Relaxed surfaces of ZrSI (Pmmn)

Miller indices refer to the conventional cell with roughly a = 3.9 Å, b = 5.1 Å, c = 8.6 Å. A slab's termination, or an adsorbate's site, needn't be the most stable one. Unless it was free, the lattice is the bulk crystal's, which may come from another functional.

A (001) slab (4 I, 4 S and 4 Zr atoms), relaxed in r2SCAN+rVV10:
12
Lattice="3.852 0 0 0 5.055 0 0 0 29.5591" pbc="T T F"
I 2.889 1.264 7.481
S 0.963 3.791 9.533
Zr 0.963 1.264 9.716
Zr 2.889 3.791 11.262
S 2.889 1.264 11.447
I 0.963 3.791 13.491
I 2.889 1.264 16.068
S 0.963 3.791 18.112
Zr 0.963 1.264 18.298
Zr 2.889 3.791 19.843
S 2.889 1.264 20.026
I 0.963 3.791 22.078
